Relaxed structures: Pbcn V2C(010) on F-43m GaN(110)

2 cells of V2C(010) on 3 of GaN(110), with [100] along [001]; the film is strained by −0.2% and −4.6% in the plane and +1.8% along its normal. The learned potential PET-MAD placed the film on the substrate, for up to three pairs of terminations. DFT then relaxed up to 6 Å on each side of the interface, with the rest of the substrate held and the rest of the film rigid, and the same atoms of each slab alone.

The interface (20 C, 36 Ga, 36 N and 40 V atoms), relaxed in r2SCAN+rVV10:
132
Lattice="0 4.4965 0 -9.5386 0 0 0 0 46.08" pbc="T T F"
N -9.536 3.362 6.824
N -6.356 3.362 6.824
N -3.177 3.362 6.824
Ga -7.947 2.466 7.052
Ga -4.767 2.466 7.052
Ga -1.588 2.466 7.052
Ga -9.537 0.015 8.382
Ga -6.357 0.015 8.382
Ga -3.177 0.015 8.382
N -7.947 1.116 8.422
N -4.768 1.116 8.422
N -1.588 1.116 8.422
Ga -7.948 2.258 10.034
Ga -4.768 2.258 10.034
Ga -1.589 2.258 10.034
N -6.358 3.382 10.007
N -3.179 3.382 10.007
N 0.001 3.382 10.007
Ga -6.359 0 11.6
Ga -3.179 0 11.6
Ga 0 0 11.6
N -7.949 1.124 11.6
N -4.769 1.124 11.6
N -1.59 1.124 11.6
Ga -7.949 2.248 13.19
Ga -4.769 2.248 13.19
Ga -1.59 2.248 13.19
N -6.359 3.372 13.19
N -3.179 3.372 13.19
N 0 3.372 13.19
Ga -6.359 0 14.779
Ga -3.179 0 14.779
Ga 0 0 14.779
N -7.949 1.124 14.779
N -4.769 1.124 14.779
N -1.59 1.124 14.779
Ga -7.949 2.248 16.369
Ga -4.769 2.248 16.369
Ga -1.59 2.248 16.369
N -6.359 3.372 16.369
N -3.179 3.372 16.369
N 0 3.372 16.369
Ga -6.359 0 17.959
Ga -3.179 0 17.959
Ga 0 0 17.959
N -7.949 1.124 17.959
N -4.769 1.124 17.959
N -1.59 1.124 17.959
Ga -1.588 2.258 19.524
N -9.529 3.368 19.54
N -3.186 3.364 19.521
Ga -7.943 2.24 19.571
Ga -4.782 2.248 19.552
N -6.367 3.377 19.556
Ga -9.526 0.005 21.112
Ga -3.197 0.016 21.082
N -4.786 1.121 21.139
N -1.585 1.112 21.084
N -7.948 1.131 21.196
Ga -6.365 4.481 21.162
Ga -1.598 2.277 22.625
N -3.192 3.355 22.607
N -6.363 3.313 22.738
N -0.005 3.395 22.703
Ga -7.979 2.233 22.838
Ga -4.75 2.206 22.768
N -1.675 1.276 24.237
Ga -3.024 4.341 24.247
Ga -0.189 0.042 24.255
N -4.719 1.048 24.327
Ga -6.359 4.398 24.327
N -7.946 1.116 24.533
V -2.123 2.374 25.858
C -0.645 3.555 26.001
V -4.433 0.432 26.12
V -7.221 2.278 26.088
C -5.873 3.629 26.132
V -8.423 4.393 26.333
C -3.206 1.438 27.382
V -1.641 0.203 27.563
C -7.955 1.333 27.638
V -0.021 2.471 27.614
V -4.797 2.599 27.627
V -6.348 0.201 27.833
V -2.404 2.583 28.908
V -8.824 0.195 29.03
V -3.956 0.291 28.972
C -0.869 1.354 29.035
V -7.179 2.556 29.012
C -5.553 1.453 29.112
C -7.985 3.634 30.523
C -3.202 3.65 30.473
V -6.416 0.334 30.6
V -1.647 0.328 30.575
V -4.77 2.495 30.581
V -0.033 2.463 30.556
V -8.805 0.308 31.93
V -4.036 0.308 31.93
V -7.173 2.483 31.932
V -2.404 2.483 31.932
C -5.605 3.642 31.987
C -0.836 3.642 31.987
C -7.989 1.395 33.437
C -3.22 1.395 33.437
V -6.438 0.234 33.481
V -1.669 0.234 33.481
V -4.77 2.557 33.483
V -0.001 2.557 33.483
V -8.818 0.233 34.842
V -4.048 0.233 34.842
V -7.159 2.556 34.842
V -2.389 2.556 34.842
C -5.604 1.393 34.899
C -0.835 1.393 34.899
C -7.987 3.642 36.327
C -3.218 3.642 36.327
V -6.428 0.297 36.392
V -1.658 0.297 36.392
V -4.778 2.492 36.383
V -0.009 2.492 36.383
V -8.795 0.3 37.777
V -4.026 0.3 37.777
V -7.184 2.477 37.767
V -2.414 2.477 37.767
C -5.603 3.633 37.844
C -0.834 3.633 37.844
V -6.402 0.413 39.143
V -1.633 0.413 39.143
V -4.822 2.323 39.133
V -0.052 2.323 39.133
C -7.981 1.396 39.329
C -3.212 1.396 39.329

The strained slab of Pbcn V2C(010) alone (20 C and 40 V atoms), relaxed in r2SCAN+rVV10:
60
Lattice="0 4.4965 0 -9.5386 0 0 0 0 26.88" pbc="T T F"
C -6.64 4.477 6.598
C -0.763 3.63 6.944
V -8.612 0.102 7.104
V -4.706 0.138 7.137
V -6.769 2.436 7.115
V -2.387 2.666 7.133
C -3.322 1.32 8.283
V -1.691 0.225 8.439
C -7.957 1.422 8.442
V -0.003 2.542 8.471
V -4.845 2.54 8.594
V -6.42 0.16 8.7
V -2.453 2.511 9.835
V -8.827 0.224 9.884
V -3.987 0.249 9.89
C -0.864 1.38 9.904
V -7.206 2.497 9.937
C -5.601 1.374 10.043
V -1.655 0.301 11.448
C -8.02 3.626 11.397
C -3.223 3.62 11.38
V -6.448 0.297 11.51
V -4.796 2.459 11.491
V -0.053 2.456 11.457
V -8.823 0.29 12.827
V -4.053 0.29 12.827
V -7.191 2.465 12.828
V -2.422 2.465 12.828
C -5.623 3.625 12.883
C -0.853 3.625 12.883
C -8.007 1.378 14.333
C -3.238 1.378 14.333
V -6.456 0.217 14.377
V -1.686 0.217 14.377
V -4.788 2.54 14.379
V -0.019 2.54 14.379
V -8.835 0.215 15.738
V -4.066 0.215 15.738
V -7.176 2.539 15.738
V -2.407 2.539 15.738
C -5.622 1.376 15.796
C -0.853 1.376 15.796
C -8.005 3.625 17.223
C -3.236 3.625 17.223
V -6.445 0.28 17.288
V -1.676 0.28 17.288
V -4.796 2.475 17.279
V -0.026 2.475 17.279
V -8.813 0.282 18.673
V -4.043 0.282 18.673
V -7.201 2.46 18.663
V -2.432 2.46 18.663
C -5.621 3.616 18.74
C -0.852 3.616 18.74
V -6.42 0.396 20.039
V -1.651 0.396 20.039
V -4.84 2.306 20.029
V -0.07 2.306 20.029
C -7.999 1.379 20.225
C -3.23 1.379 20.225

The interface (20 C, 36 Ga, 36 N and 40 V atoms), relaxed in r2SCAN+rVV10:
132
Lattice="0 4.4965 0 -9.5386 0 0 0 0 46.08" pbc="T T F"
N -9.536 3.362 6.853
N -6.356 3.362 6.853
N -3.177 3.362 6.853
Ga -7.947 2.466 7.081
Ga -4.767 2.466 7.081
Ga -1.588 2.466 7.081
Ga -9.537 0.015 8.411
Ga -6.357 0.015 8.411
Ga -3.177 0.015 8.411
N -7.947 1.116 8.451
N -4.768 1.116 8.451
N -1.588 1.116 8.451
N -6.358 3.382 10.036
N -3.179 3.382 10.036
N 0.001 3.382 10.036
Ga -7.948 2.258 10.063
Ga -4.768 2.258 10.063
Ga -1.589 2.258 10.063
Ga -6.359 0 11.629
Ga -3.179 0 11.629
Ga 0 0 11.629
N -7.949 1.124 11.629
N -4.769 1.124 11.629
N -1.59 1.124 11.629
Ga -7.949 2.248 13.218
Ga -4.769 2.248 13.218
Ga -1.59 2.248 13.218
N -6.359 3.372 13.218
N -3.179 3.372 13.218
N 0 3.372 13.218
Ga -6.359 0 14.808
Ga -3.179 0 14.808
Ga 0 0 14.808
N -7.949 1.124 14.808
N -4.769 1.124 14.808
N -1.59 1.124 14.808
Ga -7.949 2.248 16.398
Ga -4.769 2.248 16.398
Ga -1.59 2.248 16.398
N -6.359 3.372 16.398
N -3.179 3.372 16.398
N 0 3.372 16.398
Ga -6.359 0 17.988
Ga -3.179 0 17.988
Ga 0 0 17.988
N -7.949 1.124 17.988
N -4.769 1.124 17.988
N -1.59 1.124 17.988
Ga -7.954 2.261 19.544
N -6.351 3.359 19.537
Ga -4.754 2.247 19.587
Ga -1.604 2.237 19.606
N -3.174 3.382 19.597
N -0.018 3.365 19.564
Ga -6.338 0.021 21.087
Ga -0.026 0.008 21.13
N -7.963 1.101 21.087
N -4.749 1.126 21.18
N -1.603 1.135 21.241
Ga -3.182 4.474 21.221
Ga -7.943 2.273 22.617
N -6.352 3.343 22.585
N -0.007 3.387 22.713
Ga -4.799 2.203 22.83
N -3.184 3.332 22.828
Ga -1.577 2.236 22.891
Ga -9.3 0.023 24.232
N -7.86 1.298 24.219
Ga -6.538 4.374 24.18
N -4.9 1.017 24.373
Ga -3.213 4.439 24.442
N -1.588 1.141 24.609
V -7.306 2.41 25.91
C -8.814 3.589 26.03
C -3.791 3.468 26.135
V -5.226 0.258 26.166
V -2.294 2.285 26.245
V -0.799 0.285 26.404
C -6.294 3.528 27.433
V -7.812 0.235 27.468
V -4.748 2.356 27.509
V -9.474 2.367 27.562
V -3.072 0.19 27.66
C -1.517 3.482 27.674
C -8.624 1.276 29.03
V -7.073 2.479 29.05
V -5.478 0.107 29.074
V -0.665 0.11 29.149
C -3.924 1.306 29.069
V -2.318 2.429 29.147
V -7.825 0.108 30.439
V -4.724 2.475 30.443
V -3.086 0.132 30.487
C -6.276 1.295 30.512
C -1.491 1.282 30.548
V -9.441 2.437 30.469
V -5.434 0.2 32.029
V -0.665 0.2 32.029
V -7.102 2.374 32.027
V -2.333 2.374 32.027
C -8.653 3.535 31.983
C -3.884 3.535 31.983
V -7.819 0.197 33.404
V -3.049 0.197 33.404
V -9.488 2.374 33.4
V -4.718 2.374 33.4
C -6.269 3.535 33.447
C -1.499 3.535 33.447
V -5.442 0.126 34.941
V -0.673 0.126 34.941
C -8.653 1.284 34.887
C -3.884 1.284 34.887
V -7.094 2.444 34.942
V -2.325 2.444 34.942
V -7.821 0.113 36.299
V -3.052 0.113 36.299
V -9.484 2.455 36.3
V -4.715 2.455 36.3
C -6.269 1.283 36.352
C -1.499 1.283 36.352
C -8.652 3.531 37.787
C -3.883 3.531 37.787
V -5.421 0.256 37.885
V -0.652 0.256 37.885
V -7.115 2.312 37.883
V -2.346 2.312 37.883
V -7.789 0.14 39.145
V -3.02 0.14 39.145
V -9.514 2.423 39.144
V -4.745 2.423 39.144
C -6.268 3.529 39.297
C -1.498 3.529 39.297

The strained slab of Pbcn V2C(010) alone (20 C and 40 V atoms), relaxed in r2SCAN+rVV10:
60
Lattice="0 4.4965 0 -9.5386 0 0 0 0 26.88" pbc="T T F"
V -5.464 0.094 6.944
V -0.695 0.093 6.943
V -7.102 2.457 6.944
V -2.333 2.458 6.943
C -8.668 3.523 6.896
C -3.898 3.524 6.896
V -7.812 0.253 8.223
V -3.042 0.253 8.223
V -9.524 2.298 8.223
V -4.754 2.299 8.223
C -6.283 3.524 8.348
C -1.514 3.524 8.348
V -5.466 0.108 9.834
V -0.697 0.108 9.834
C -8.668 1.276 9.772
C -3.898 1.276 9.772
V -7.099 2.443 9.834
V -2.33 2.444 9.834
V -7.853 0.105 11.181
V -3.084 0.105 11.181
V -9.482 2.447 11.18
V -4.713 2.447 11.18
C -6.283 1.276 11.254
C -1.514 1.276 11.254
C -8.668 3.525 12.707
C -3.898 3.525 12.707
V -5.449 0.19 12.752
V -0.679 0.19 12.752
V -7.117 2.364 12.751
V -2.347 2.364 12.751
V -7.833 0.187 14.127
V -3.064 0.187 14.127
V -9.502 2.364 14.123
V -4.733 2.364 14.123
C -6.283 3.525 14.17
C -1.514 3.525 14.17
C -8.668 1.274 15.61
C -3.898 1.274 15.61
V -5.457 0.115 15.664
V -0.687 0.115 15.664
V -7.109 2.434 15.665
V -2.339 2.434 15.665
V -7.836 0.102 17.022
V -3.066 0.102 17.022
V -9.499 2.445 17.023
V -4.729 2.445 17.023
C -6.283 1.273 17.076
C -1.514 1.273 17.076
C -8.667 3.521 18.51
C -3.897 3.521 18.51
V -5.436 0.246 18.608
V -0.666 0.246 18.608
V -7.129 2.301 18.606
V -2.36 2.301 18.606
V -7.804 0.13 19.868
V -3.035 0.13 19.868
V -9.528 2.412 19.867
V -4.759 2.412 19.867
C -6.282 3.519 20.02
C -1.513 3.519 20.02
